Relaxed surfaces of Sb2GeSeGa4 (I-4)

Miller indices refer to the conventional cell with roughly a = 6.0 Å, c = 11.8 Å. A slab's termination, or an adsorbate's site, needn't be the most stable one. Unless it was free, the lattice is the bulk crystal's, which may come from another functional.

A (102) slab (20 Ga, 5 Ge, 10 Sb and 5 Se atoms), relaxed in r2SCAN with the first 8 atoms held:
40
Lattice="5.9661 0 0 0 16.7784 0 0 0 22.8985" pbc="T T F"
Ga 4.421 14.666 11.334
Ga 4.595 2.14 11.488
Ge 0 4.146 11.473
Ga 4.529 6.105 11.504
Sb 0 8.341 11.473
Sb 0 12.536 11.473
Se 0 16.73 11.473
Ga 4.354 10.453 11.564
Ge 0.296 8.379 6.87
Sb 0.216 16.745 6.941
Sb 0.15 12.534 7.023
Se 0.065 4.172 7.3
Ga 4.945 10.277 7.741
Ga 4.875 2.048 7.753
Ga 5.026 6.454 7.754
Ga 4.753 14.678 7.772
Ga 1.354 8.422 9.148
Ga 1.551 12.617 9.292
Ga 1.493 16.573 9.299
Sb 2.895 2.057 9.423
Sb 2.962 6.307 9.368
Se 2.971 10.439 9.39
Ge 2.956 14.622 9.374
Ga 1.366 4.22 9.464
Ga 1.373 4.131 13.52
Se 2.946 6.256 13.536
Sb 2.995 2.022 13.602
Ge 2.932 10.422 13.558
Ga 1.526 12.398 13.621
Sb 2.941 14.63 13.564
Ga 1.533 8.435 13.667
Ga 1.333 16.732 13.808
Ga 4.805 10.44 15.065
Ga 4.843 6.241 15.168
Ga 4.973 14.804 15.222
Ga 4.982 1.785 15.323
Se 0.037 12.527 15.647
Sb 0.191 4.123 15.917
Sb 0.176 8.372 15.994
Ge 0.333 16.645 16.097

A (100) slab (16 Ga, 4 Ge, 8 Sb and 4 Se atoms), relaxed in r2SCAN:
32
Lattice="5.9661 0 0 0 11.7956 0 0 0 26.1041" pbc="T T F"
Ga 5.29 10.799 7.722
Ga 1.09 0.794 7.953
Sb 2.415 6.49 8.292
Se 0.048 2.919 8.546
Ge 3.215 11.657 8.677
Sb 0.294 8.491 8.768
Ga 4.539 1.482 9.996
Ga 1.353 4.654 9.978
Ga 4.265 7.201 10.138
Ga 1.762 10.253 10.142
Sb 2.954 3.044 11.444
Ge 5.853 5.897 11.512
Sb 0.104 11.777 11.588
Se 3.048 8.815 11.718
Ga 1.304 7.318 12.949
Ga 4.514 4.516 12.957
Ga 4.435 10.413 13.147
Ga 1.679 1.421 13.155
Se 5.901 2.918 14.386
Sb 2.879 5.879 14.516
Ge 3.096 -0.001 14.592
Sb 0.029 8.941 14.66
Ga 4.684 1.303 15.966
Ga 1.221 4.355 15.962
Ga 4.41 7.38 16.108
Ga 1.63 10.551 16.127
Sb 2.689 2.593 17.336
Ge 5.734 5.759 17.427
Se 2.935 8.817 17.558
Sb 0.568 0.592 17.812
Ga 1.893 6.692 18.151
Ga 3.659 4.901 18.382

A (102) slab (40 Ga, 10 Ge, 20 Sb and 10 Se atoms), relaxed in r2SCAN with the first 32 atoms held:
80
Lattice="11.9322 0 0 0 16.7784 0 0 0 24.7658" pbc="T T F"
Ga 4.421 14.666 11.334
Ga 10.387 14.666 11.334
Ga 4.595 2.14 11.488
Ga 10.561 2.14 11.488
Ge 0 4.146 11.473
Ge 5.966 4.146 11.473
Ga 4.529 6.105 11.504
Ga 10.495 6.105 11.504
Sb 0 8.341 11.473
Sb 5.966 8.341 11.473
Sb 0 12.536 11.473
Sb 5.966 12.536 11.473
Se 0 16.73 11.473
Se 5.966 16.73 11.473
Ga 4.354 10.453 11.564
Ga 10.32 10.453 11.564
Ga 1.437 4.155 13.431
Ga 7.404 4.155 13.431
Sb 2.983 2.025 13.57
Sb 8.949 2.025 13.57
Se 2.983 6.219 13.57
Se 8.949 6.219 13.57
Ga 1.612 8.408 13.585
Ga 7.578 8.408 13.585
Ge 2.983 10.414 13.57
Ge 8.949 10.414 13.57
Ga 1.546 12.373 13.601
Ga 7.512 12.373 13.601
Sb 2.983 14.609 13.57
Sb 8.949 14.609 13.57
Ga 1.371 16.72 13.661
Ga 7.337 16.72 13.661
Ge 0.288 8.37 6.882
Ge 6.287 8.562 6.894
Sb 0.129 12.556 7.046
Sb 6.081 12.77 7.037
Sb 0.242 16.769 6.998
Se 0.098 4.174 7.336
Se 6.041 4.355 7.301
Sb 5.294 0.613 7.518
Ga 5.18 6.53 7.705
Ga 10.86 2.071 7.812
Ga 10.993 6.445 7.794
Ga 10.92 10.28 7.756
Ga 4.989 10.46 7.754
Ga 10.727 14.721 7.82
Ga 4.671 14.846 7.893
Ga 1.368 8.346 9.146
Ga 7.348 8.474 9.146
Sb 3.194 1.844 9.274
Sb 3.043 6.282 9.322
Ga 1.537 12.535 9.301
Ga 7.521 12.701 9.293
Ga 7.294 16.698 9.259
Sb 8.822 2.126 9.417
Ga 1.519 4.11 9.434
Ga 7.231 4.286 9.377
Sb 8.92 6.323 9.411
Se 2.968 10.411 9.412
Se 8.945 10.504 9.413
Ge 2.877 14.544 9.447
Ge 8.86 14.751 9.366
Ga 1.525 16.557 9.353
Ga 4.853 10.384 15.074
Ga 10.819 10.411 15.076
Ga 4.9 6.237 15.173
Ga 10.888 6.232 15.166
Ga 4.987 14.668 15.214
Ga 10.957 1.783 15.269
Ga 5 1.918 15.271
Ga 10.931 14.77 15.353
Se 0.064 12.505 15.673
Se 6.056 12.495 15.69
Sb 0.242 4.087 15.854
Sb 6.264 4.138 15.9
Ge 6.21 16.639 15.9
Sb 6.236 8.349 15.962
Sb 0.267 8.361 15.952
Ge 0.394 16.671 16.003
Ga 8.506 15.493 16.586

A (110) slab (12 Ga, 3 Ge, 6 Sb and 3 Se atoms), relaxed in r2SCAN with the first 8 atoms held:
24
Lattice="7.2513 0 0 -2.3426 6.8625 0 0 0 24.9973" pbc="T T F"
Ga 3.565 2.579 11.359
Se 3.626 0 11.482
Sb -1.171 3.431 11.482
Ga -1.177 6.087 11.606
Ga 2.615 6.061 13.544
Ge 0 0 13.592
Ga 0.017 2.429 13.639
Sb 2.454 3.431 13.592
Sb 1.53 6.753 6.968
Se -1.151 3.4 7.245
Ga -0.811 5.802 7.681
Ga 3.833 2.427 7.782
Ga 0.123 2.654 9.323
Sb 7.192 0.039 9.378
Ge 2.394 3.479 9.377
Ga 2.393 5.913 9.384
Sb 3.602 0.019 15.627
Ga -1.269 6.026 15.65
Se 6.08 3.422 15.654
Ga 3.586 2.68 15.94
Ga 0.576 2.344 17.282
Ga 2.774 5.594 17.361
Sb -2.2 6.708 18.038
Ge 2.66 3.306 18.158

A (112) slab (12 Ga, 3 Ge, 6 Sb and 3 Se atoms), relaxed in r2SCAN with the first 12 atoms held:
24
Lattice="7.2513 0 0 0 8.4373 0 0 0 24.424" pbc="T T F"
Ga 4.78 8.39 10.421
Ga 1.232 2.233 10.571
Ga 4.636 4.266 10.622
Ga 1.177 6.204 10.648
Sb 2.343 0 11.424
Sb 5.968 2.109 11.424
Ge 2.343 4.219 11.424
Se 5.968 6.328 11.424
Ga 2.325 4.172 13.853
Ga 6.029 6.452 14.002
Ga 2.182 0.047 14.054
Ga 5.974 1.986 14.079
Ge 4.807 0.014 7.928
Ga 3.557 2.1 7.942
Sb 5.083 4.217 7.942
Sb 1.004 6.058 7.934
Ga 3.593 6.352 7.856
Ga 0 8.432 7.876
Se 1.102 2.172 8.012
Se 3.517 2.092 14.81
Ge 7.15 0.009 14.862
Sb 7.172 4.244 14.999
Sb 3.463 6.314 14.985
Ga 0.974 6.553 16.237
